Trigonal Na2TeF6 from first principles

Na2TeF6 was derived from Li2TeF6 (P-31m; itself a constructed crystal) by rearranging the Li and Te atoms into a pattern of space group P312, then replacing Li by Na, then rearranging the Na and Te atoms into a pattern of space group P-31c.

r2SCAN: meta-GGA DFT (VASP), gave the structure
HSE06: hybrid DFT (VASP), at the r2SCAN geometry
PBEsol: plane-wave DFT (VASP), relaxed for itself

Computing times, on virtual CPUs of a shared Intel Xeon server
Method | k-points | One run
r2SCAN (VASP) | 4×4×2 | 3.5 min on 4 CPUs
PBEsol (VASP) | 4×4×2 | 5.6 min on 1 CPU
DSH (VASP) | 3×3×1 | 2.5 min on 8 CPUs
HSE06 (VASP) | 3×3×1 | 2.3 min on 8 CPUs
One run is the wall time to compute the 18-atom cell from scratch, at fixed geometry with those k-points, plus any analysis of its bands, orbitals and charges, which differs between methods. One run of DSH (VASP) leaves out the run for its permittivity.

A machine-learned potential finds that this structure, once disturbed, distorts and gains at least 6 meV per atom. Spin-orbit coupling is left out of the properties listed below, though the crystal holds Te. Optical values are for the mean permittivity over polarisations, from direct transitions, broadened by 0.1 eV or more, and lack excitons, local fields and phonons. They have a k-mesh of their own (6×6×4), which can leave them a few per cent off. For HSE06 they come from the transitions of r2SCAN, all moved by the difference between the direct gaps, which can jump by a few tenths of an eV where that gap changes its k-point or its bands. The onset of absorption is not the band gap. In tests on known crystals, it was typically 23% too low in PBEsol and 8% too low in r2SCAN, but 9% too high with the hybrid HSE06. In tests on transparent crystals, the index at 589 nm was typically 11% too high in PBEsol and 6% too high in r2SCAN, and 3 or 4% off with the hybrid HSE06.

Trigonal, P-31c (No. 163), with a = 5.753 Å, c = 9.211 Å
Na 2d (2/3, 1/3, 1/4), 2b (0, 0, 0)
Te 2c (1/3, 2/3, 1/4)
F 12i (0.0260, 0.3590, 0.369)

Na has 6 F at 2.28 to 2.33 Å; Te has 6 F at 2.08 Å.

Property | r2SCAN | HSE06 | PBEsol
Band gap (eV) | 4.12 | 5.04 | 3.83
Formation energy (eV/atom) | −2.565 | n/a | −2.423
Volume per atom (Å³) | 14.67 | n/a | 15.28
Onset of strong absorption (10 per μm), in eV | 4.29 | 5.18 | 4.03
Reflectance at 589 nm (%) | 6.0 | 5.0 | 6.8
Refractive index at 589 nm | 1.65 | 1.58 | 1.70

In r2SCAN the gap is nearly direct in this ordered cell; the valence edge is mainly F p and Te s; the conduction edge is mainly Te p and F p. The hybrid DSH in the program VASP disagrees on the band gap, giving 7.85 eV.

At 0 K, the machine-learned potential PET-MAD-S 1.6+D3(BJ) finds it unstable, with imaginary vibration at the zone centre (down to 130i cm⁻¹). In r2SCAN another ordering, of space group P-31m, lies 26 meV/atom lower.